Relaxed surfaces of AcCd2Pd2 (I4/mmm)

Miller indices refer to the conventional cell with roughly a = 4.2 Å, c = 12.9 Å. A slab's termination, or an adsorbate's site, needn't be the most stable one. Unless it was free, the lattice is the bulk crystal's, which may come from another functional.

A (112) slab (3 Ac, 6 Cd and 6 Pd atoms), relaxed in RPBE:
15
Lattice="6.1321 0 0 0 7.1588 0 0 0 22.5076" pbc="T T F"
Pd 0 4.662 8.242
Cd 1.542 2.352 8.338
Cd 4.59 2.352 8.338
Ac 3.066 5.922 8.727
Pd 0 0.065 9.049
Pd 3.066 3.311 10.636
Cd 1.525 0.953 11.254
Cd 4.607 0.953 11.254
Ac 0 4.533 11.254
Pd 3.066 5.754 11.871
Pd 0 1.841 13.459
Ac 3.066 3.143 13.781
Cd 1.542 6.714 14.17
Cd 4.59 6.714 14.17
Pd 0 4.403 14.265

A (112) slab with H added as an adsorbate (3 Ac, 6 Cd, 1 H and 6 Pd atoms), relaxed in RPBE with the first 9 atoms held:
16
Lattice="6.1321 0 0 0 7.1588 0 0 0 22.5076" pbc="T T F"
Pd 0 4.662 6.992
Cd 1.542 2.352 7.088
Cd 4.59 2.352 7.088
Ac 3.066 5.922 7.477
Pd 0 0.065 7.799
Pd 3.066 3.311 9.386
Cd 1.525 0.953 10.004
Cd 4.607 0.953 10.004
Ac 0 4.533 10.004
Pd 3.078 5.75 10.611
Pd 0 1.919 12.242
Ac 3.024 3.16 12.532
Cd 1.594 6.814 12.87
Cd 4.623 6.759 12.884
Pd 0.121 4.506 13.089
H 5.592 2.934 13.594

A (112) slab with CO added as an adsorbate (3 Ac, 1 C, 6 Cd, 1 O and 6 Pd atoms), relaxed in RPBE with the first 9 atoms held:
17
Lattice="6.1321 0 0 0 7.1588 0 0 0 22.5076" pbc="T T F"
Pd 0 4.662 6.992
Cd 1.542 2.352 7.088
Cd 4.59 2.352 7.088
Ac 3.066 5.922 7.477
Pd 0 0.065 7.799
Pd 3.066 3.311 9.386
Cd 1.525 0.953 10.004
Cd 4.607 0.953 10.004
Ac 0 4.533 10.004
Pd 3.066 5.747 10.589
Pd 0 1.841 12.368
Ac 3.066 3.136 12.505
Cd 1.568 6.703 12.878
Cd 4.561 6.705 12.878
Pd 6.128 4.433 13.217
C 0.006 2.651 14.235
O 0.011 2.408 15.395

A (112) slab with CO added as an adsorbate (3 Ac, 1 C, 6 Cd, 1 O and 6 Pd atoms), relaxed in RPBE with the first 9 atoms held:
17
Lattice="6.1321 0 0 0 7.1588 0 0 0 22.5076" pbc="T T F"
Pd 0 4.662 6.992
Cd 1.542 2.352 7.088
Cd 4.59 2.352 7.088
Ac 3.066 5.922 7.477
Pd 0 0.065 7.799
Pd 3.066 3.311 9.386
Cd 1.525 0.953 10.004
Cd 4.607 0.953 10.004
Ac 0 4.533 10.004
Pd 3.066 5.745 10.615
Pd 0.001 1.959 12.16
Ac 3.066 3.153 12.581
Cd 1.508 6.685 12.855
Cd 4.621 6.688 12.856
Pd 6.127 4.368 13.535
C 6.12 4.057 15.446
O 6.116 3.887 16.593
